Relaxed point defects in In2Si2O7 (C2/m)

Each is one defect in a periodic cell, named by the atoms that it adds and removes. Nearby atoms may have rearranged, and its site needn't be the most stable one. Unless it was free, the lattice is the bulk crystal's, which may come from another functional.

One interstitial Zn atom (In16O56Si16Zn, charge +2), relaxed in HSE06:
89
Lattice="4.5471 0 9.1926 6.6506 8.6335 0.0089 -6.6506 8.6335 -0.0089" pbc="T T T"
In -0.026 2.678 0.004
In -0.08 5.983 0.012
In 0.005 14.601 0.004
In 3.17 6.959 0.377
O 1.317 1.373 0.954
O -2.027 5.668 0.99
O 4.672 5.673 1.02
O 1.371 9.991 0.975
O -1.996 11.613 0.992
O 4.634 11.618 1.003
O 1.296 15.949 0.987
O 1.213 7.307 1.076
O 0.427 4.339 1.296
O -2.897 8.641 1.283
O 3.764 8.682 1.35
O 0.427 12.942 1.29
Si -5.645 8.68 1.825
Si -2.308 4.327 1.88
Si 1.013 8.71 1.912
Si -2.286 12.942 1.881
O 2.796 4.386 2.254
O 6.121 8.7 2.303
O -0.529 8.848 2.301
O 2.791 13.01 2.331
Si 1.247 4.33 2.703
Si -2.076 8.709 2.675
Si 1.224 12.94 2.701
Si 4.583 8.679 2.758
O -4.821 8.684 3.231
O -1.493 4.339 3.29
O 1.844 8.641 3.297
O -1.493 12.942 3.295
O -2.279 7.307 3.509
O 0.957 2.987 3.588
O 0.964 5.67 3.594
O 4.294 7.314 3.606
O -2.436 9.992 3.608
O 4.272 10.007 3.638
O 0.933 11.611 3.59
O 0.918 14.305 3.571
In 2.414 15.595 4.219
In 2.26 1.662 4.614
In -0.983 5.984 4.572
In 5.584 5.967 4.59
In 2.284 6.987 4.613
In 2.255 10.297 4.592
In -1.067 11.288 4.591
In 5.615 11.312 4.588
O 3.597 2.962 5.625
O 3.612 5.659 5.59
O 0.29 7.305 5.593
O 0.269 10.001 5.598
O 6.931 9.966 5.618
O 3.561 11.629 5.588
O 3.535 14.358 5.601
O 6.973 7.256 5.679
O 6.049 4.33 5.904
O 9.348 8.538 5.873
O 2.69 8.65 5.898
O 5.993 12.965 5.908
Si 3.3 4.322 6.476
Si -0.007 8.65 6.469
Si 6.604 8.652 6.517
Si 3.335 12.959 6.454
O 1.743 4.34 6.887
Zn 8.398 6.575 6.899
O -1.569 8.632 6.879
O 5.052 8.621 6.879
O 1.743 13.157 6.889
Si 6.801 4.326 7.332
Si 3.495 8.648 7.305
Si 10.185 8.656 7.275
Si 6.836 12.956 7.309
O 4.142 4.332 7.877
O 7.431 8.536 7.924
O 0.786 8.65 7.883
O 4.087 12.964 7.882
O 3.171 15.893 8.104
O 3.207 1.333 8.168
O -0.126 5.658 8.186
O 6.6 5.724 8.187
O 3.196 7.305 8.183
O 3.223 9.998 8.177
O -0.075 11.63 8.189
O 6.54 11.595 8.161
In 1.202 6.987 9.164
In 1.231 10.296 9.183
In 7.876 10.294 9.171
In 4.553 11.289 9.184

One interstitial Zn atom (In16O56Si16Zn), relaxed in HSE06:
89
Lattice="4.5471 0 9.1926 6.6506 8.6335 0.0089 -6.6506 8.6335 -0.0089" pbc="T T T"
In -0.039 2.679 0.02
In -3.422 10.271 0.09
In 3.384 6.956 0.167
O 1.263 1.319 1.019
O 4.726 5.614 1.021
O -1.993 5.661 0.967
O 1.378 7.238 0.999
O 1.323 9.929 0.982
O -2.031 11.556 1.048
O 4.609 11.626 1.008
O 1.325 15.906 0.969
O 0.442 12.839 1.235
O 0.447 4.334 1.281
O -2.922 8.587 1.32
O 3.767 8.668 1.293
Si -2.323 4.337 1.876
Si -5.629 8.586 1.885
Si 1.036 8.598 1.871
Si -2.289 12.908 1.881
O 2.794 4.386 2.237
O -0.53 8.542 2.217
O 6.12 8.54 2.327
O 2.781 13.052 2.337
Si 1.256 4.328 2.696
Si -2.068 8.589 2.699
Si 4.564 8.611 2.711
Si 1.192 12.943 2.668
O -1.46 4.306 3.25
O -4.799 8.624 3.274
O 1.813 8.629 3.294
O -1.534 12.875 3.307
O 0.77 14.322 3.421
O 4.174 7.232 3.482
O 0.997 2.967 3.561
O 0.957 5.662 3.582
O -2.333 7.236 3.575
O -2.329 9.93 3.582
O 4.285 9.953 3.572
O 0.965 11.607 3.59
In 5.539 5.952 4.499
In 5.626 11.29 4.543
In 2.4 15.519 4.539
In 2.292 1.629 4.599
In -0.984 5.925 4.61
In 2.283 6.982 4.61
In 2.29 10.286 4.586
In -1.032 11.256 4.595
O 3.638 2.952 5.617
O 3.568 5.614 5.552
O 0.305 7.29 5.595
O 0.301 9.955 5.615
O 6.89 9.97 5.587
O 3.69 11.522 5.567
O 3.812 14.165 5.614
O 6.09 4.295 5.884
O 5.903 7.467 5.901
O 2.833 8.643 5.882
O 9.482 8.741 5.912
O 6.179 12.887 5.873
Si 3.342 4.302 6.479
Zn 7.658 6.626 6.525
Si 0.001 8.613 6.499
Si 3.393 12.851 6.455
Si 6.314 8.855 6.609
O 1.817 12.715 6.841
O 1.824 4.28 7.005
O -1.522 8.62 7.005
Si 10.2 8.649 7.339
O 4.964 9.362 7.327
Si 0.26 12.814 7.268
Si 6.896 12.908 7.32
Si 3.42 8.789 7.386
O 7.371 8.539 7.831
O 4.202 4.358 7.87
O 0.852 8.581 7.875
O 4.152 12.877 7.886
O 6.767 5.625 8.094
O 3.209 1.332 8.244
O -0.089 5.629 8.164
O 3.307 7.385 8.207
O 2.925 10.094 8.219
O -0.148 11.565 8.205
O 6.576 11.575 8.196
O 3.206 15.92 8.196
In 4.515 11.19 9.129
In 4.532 5.991 9.188
In 1.211 6.956 9.184
In 7.87 10.277 9.173
In 4.577 14.547 9.164

One interstitial Zn atom (In16O56Si16Zn, charge +1, atomic moments summing to 0.8 μB), loosely relaxed in HSE06:
89
Lattice="4.5471 0 9.1926 6.6506 8.6335 0.0089 -6.6506 8.6335 -0.0089" pbc="T T T"
In -0.017 2.656 0.006
In 0.031 14.598 0.004
In 3.109 6.799 0.615
O 1.343 1.367 0.971
O -2.028 5.652 0.965
O 1.343 9.964 0.971
O -1.998 11.608 0.991
O 4.621 11.6 1.011
O 1.331 15.944 0.99
O 1.113 7.287 1.124
O 4.856 5.677 1.16
O 0.442 4.327 1.282
O -2.868 8.636 1.268
O 0.483 12.911 1.272
O 3.747 8.667 1.379
Si -5.625 8.663 1.834
Si -2.306 4.321 1.868
Si 0.975 8.702 1.931
Si -2.231 12.93 1.904
O 2.822 4.502 2.194
O 6.132 8.71 2.291
O -0.544 8.878 2.392
O 2.812 13.024 2.362
Si 1.27 4.356 2.68
Si -2.104 8.691 2.693
Si 1.241 12.938 2.7
Si 4.598 8.676 2.761
O -4.811 8.651 3.239
O -1.464 4.343 3.263
O 1.848 8.627 3.295
O -1.505 12.871 3.339
O -2.332 7.302 3.525
O 1.003 3.012 3.559
O 0.967 5.675 3.597
O 4.317 7.32 3.632
O -2.465 9.998 3.591
O 4.283 10.01 3.641
O 0.95 11.599 3.562
O 0.905 14.297 3.566
In 2.348 15.602 4.376
In 2.253 1.663 4.588
In 5.6 5.933 4.597
In -1.02 5.993 4.571
In 2.284 6.977 4.622
In 2.288 10.306 4.562
In -1.054 11.223 4.595
In 5.605 11.346 4.569
O 6.895 9.966 5.509
O 3.584 2.944 5.601
O 3.621 5.642 5.591
O 0.264 7.315 5.588
O 0.381 10.024 5.565
O 3.518 11.655 5.6
O 3.578 14.335 5.559
O 6.999 7.254 5.679
O 6.045 4.261 5.864
O 2.675 8.638 5.891
O 9.354 8.594 5.868
O 5.983 12.963 5.899
Si 0.032 8.69 6.432
Si 3.283 4.292 6.455
Si 6.593 8.681 6.452
Si 3.289 12.997 6.461
O -1.539 8.909 6.707
O 1.716 4.339 6.814
O 5.042 8.624 6.83
O 1.707 13.254 6.915
Si 3.609 0.077 7.215
Si 6.761 4.321 7.305
Zn 8.274 6.715 7.278
Si 3.495 8.639 7.287
Si 6.83 12.944 7.293
O 7.426 8.644 7.838
O 4.061 4.263 7.878
O 0.753 8.643 7.881
O 4.064 12.956 7.881
O 3.434 15.917 7.987
O 6.359 5.68 8.112
O 6.548 11.585 8.149
O 3.225 1.327 8.184
O -0.11 5.642 8.18
O 3.177 7.301 8.16
O 3.222 9.983 8.169
O -0.061 11.615 8.171
In 4.451 5.955 9.15
In 1.201 6.983 9.161
In 7.878 10.246 9.172
In 1.236 10.291 9.173
In 4.562 11.285 9.163
